Relaxed crystal structures

ZrI3 (Pmmn), relaxed in r2SCAN+D4:
{"group": "Pmmn", "origin": 2, "cell": {"a": 6.661, "b": 12.855, "c": 7.43}, "sites": [["Zr", "4f", 0.0182, 0.25, 0.2535], ["I", "2a", 0.25, 0.25, 0.5809], ["I", "4e", 0.25, 0.4139, 0.0893], ["I", "2b", 0.25, 0.75, 0.0636], ["I", "4e", 0.25, 0.5913, 0.5884]]}

ZrI3 (C2/m), relaxed in r2SCAN+D4:
{"group": "C2/m", "cell": {"a": 7.185, "b": 12.004, "c": 7.46, "beta": 106.55}, "sites": [["Zr", "4g", 0, 0.137, 0], ["I", "4i", 0.2471, 0, 0.2756], ["I", "8j", 0.742, 0.1723, 0.2281]]}

ZrI3 (R32), relaxed in r2SCAN+D4:
{"group": "R32", "cell": {"a": 7.316, "c": 19.566}, "sites": [["Zr", "6c", 0, 0, 0.0783], ["I", "9d", 0.33, 0, 0], ["I", "9e", 0.6662, 0, 0.5]]}

ZrI3 (P-62c), relaxed in r2SCAN+D4:
{"group": "P-62c", "cell": {"a": 7.327, "c": 13.045}, "sites": [["Zr", "4f", "1/3", "2/3", 0.1326], ["I", "6g", 0.3358, 0, 0], ["I", "6h", 0.0071, 0.6735, 0.25]]}

ZrI3 (Cmcm), relaxed in r2SCAN+D4:
{"group": "Cmcm", "cell": {"a": 13.021, "b": 7.247, "c": 13.187}, "sites": [["Zr", "8f", 0, 0.3322, 0.1339], ["I", "4a", 0, 0, 0], ["I", "8e", 0.1571, 0.5, 0], ["I", "4c", 0, 0.6646, 0.25], ["I", "8g", 0.164, 0.172, 0.25]]}

ZrI3 (C2/c), relaxed in r2SCAN+D4:
{"group": "C2/c", "cell": {"a": 12.63, "b": 7.431, "c": 13.883, "beta": 108.33}, "sites": [["Zr", "8f", 0.9618, 0.0845, 0.1338], ["I", "4d", 0.25, 0.25, 0.5], ["I", "8f", 0.0811, 0.2366, 0.0003], ["I", "4e", 0, 0.4112, 0.25], ["I", "8f", 0.1652, 0.9175, 0.2525]]}

ZrI3 (Pnnm), relaxed in r2SCAN+D4:
{"group": "Pnnm", "cell": {"a": 6.768, "b": 7.057, "c": 12.059}, "sites": [["Zr", "4e", 0, 0, 0.3616], ["I", "4g", 0.2314, 0.3094, 0], ["I", "8h", 0.2516, 0.3262, 0.3307]]}
